Relaxed crystal structures

In2WO6 (P212121), relaxed in HSE06:
{"group": "P2_12_12_1", "cell": {"a": 4.838, "b": 8.907, "c": 20.489}, "sites": [["In", "4a", -0.0004, 0.1862, 0.2], ["In", "4a", 0.0037, 0.2113, 0.9334], ["In", "4a", 0.006, 0.6445, 0.8286], ["In", "4a", 0.0042, 0.6283, 0.0625], ["W", "4a", 0.0078, 0.9974, 0.8115], ["W", "4a", 0.0064, 0.9933, 0.0601], ["O", "4a", 0.2068, 0.3326, 0.4056], ["O", "4a", 0.2155, 0.6396, 0.3916], ["O", "4a", 0.2132, 0.348, 0.6447], ["O", "4a", 0.2275, 0.5209, 0.5132], ["O", "4a", 0.2205, 0.655, 0.6528], ["O", "4a", 0.2206, 0.49, 0.7643], ["O", "4a", 0.2267, 0.14, 0.7657], ["O", "4a", 0.2245, 0.0158, 0.1376], ["O", "4a", 0.2279, 0.8339, 0.7818], ["O", "4a", 0.2299, 0.0212, 0.8881], ["O", "4a", 0.2215, 0.1493, 0.0197], ["O", "4a", 0.2288, 0.8437, 0.024]]}

PbTi2O6 (C2/m), relaxed in HSE06:
{"group": "C2/m", "cell": {"a": 9.788, "b": 3.643, "c": 6.672, "beta": 115.76}, "sites": [["Pb", "2a", 0, 0, 0], ["Ti", "4i", 0.1775, 0, 0.6162], ["O", "4i", 0.0165, 0, 0.6952], ["O", "4i", 0.2912, 0, 0.4167], ["O", "4i", 0.3494, 0, 0.8931]]}

Sr(NO3)2 (Pa-3), relaxed in HSE06:
{"group": "Pa-3", "cell": {"a": 7.845}, "sites": [["Sr", "4a", 0, 0, 0], ["N", "8c", 0.3421, 0.3421, 0.3421], ["O", "24d", 0.029, 0.7289, 0.7844]]}

CaW2O6 (Imma), no spin, relaxed in HSE06:
{"group": "Imma", "cell": {"a": 7.527, "b": 11.388, "c": 5.407}, "sites": [["Ca", "4e", 0, 0.25, 0.1933], ["W", "8g", 0.25, 0.612, 0.25], ["O", "8f", 0.2829, 0, 0], ["O", "8h", 0, 0.1182, 0.8224], ["O", "8i", 0.2183, 0.25, 0.5136]]}

LaPa2O6 (P-3m1), relaxed in HSE06:
{"group": "P-3m1", "cell": {"a": 3.912, "c": 9.468}, "sites": [["La", "1a", 0, 0, 0], ["Pa", "2d", "1/3", "2/3", 0.3347], ["O", "2c", 0, 0, 0.273], ["O", "2d", "1/3", "2/3", 0.1049], ["O", "2d", "1/3", "2/3", 0.5797]]}
